Relaxed point defects in Pd24Y6Ba6RhZn8 (Amm2)

Each is one defect in a periodic cell, named by the atoms that it adds and removes. Nearby atoms may have rearranged, and its site needn't be the most stable one. Unless it was free, the lattice is the bulk crystal's, which may come from another functional.

One interstitial H atom (Ba6HPd24RhY6Zn8), relaxed in r2SCAN with the lattice free:
46
Lattice="-9.6127 0 0 0 -6.8716 -6.8458 0 -6.8716 6.8458" pbc="T T T"
Y -6.722 -6.863 -6.815
Y -2.907 -6.863 -6.815
Rh -4.814 -6.863 -4.725
Zn -7.291 -6.863 -3.626
Zn -2.337 -6.863 -3.626
Pd -0.008 -6.863 -2.58
Pd -8.105 -9.216 -2.348
Pd -1.524 -9.216 -2.348
Pd -8.105 -4.511 -2.348
Pd -1.524 -4.511 -2.348
Pd -6.582 -11.564 -2.164
Pd -3.047 -11.564 -2.164
Ba -4.814 -8.88 -2.052
Ba -4.814 -4.847 -2.052
Y -0.008 -11.678 -2.043
Pd -4.814 -11.546 0.001
Zn -7.322 -10.464 -0.006
Zn -2.306 -10.464 -0.006
Pd -0.008 -9.412 -0.001
Ba -7.676 -6.863 -0.019
H -4.814 -6.863 -0.007
Ba -1.953 -6.863 -0.019
Pd -0.008 -4.315 -0.001
Zn -7.322 -3.262 -0.006
Zn -2.306 -3.262 -0.006
Pd -4.814 -2.181 0.001
Y -0.008 -11.682 2.034
Ba -4.814 -8.89 2.017
Ba -4.814 -4.837 2.017
Y -0.008 -2.045 2.034
Pd -6.587 -11.549 2.159
Pd -3.042 -11.549 2.159
Pd -6.587 -2.177 2.159
Pd -3.042 -2.177 2.159
Pd -8.104 -9.203 2.337
Pd -1.525 -9.203 2.337
Pd -8.104 -4.524 2.337
Pd -1.525 -4.524 2.337
Pd -0.008 -6.863 2.541
Zn -7.331 -6.863 3.611
Zn -2.298 -6.863 3.611
Pd -6.582 -9.034 4.682
Pd -3.047 -9.034 4.682
Pd -4.814 -6.863 4.674
Y -0.008 -8.92 4.803
Pd -0.008 -6.863 6.835
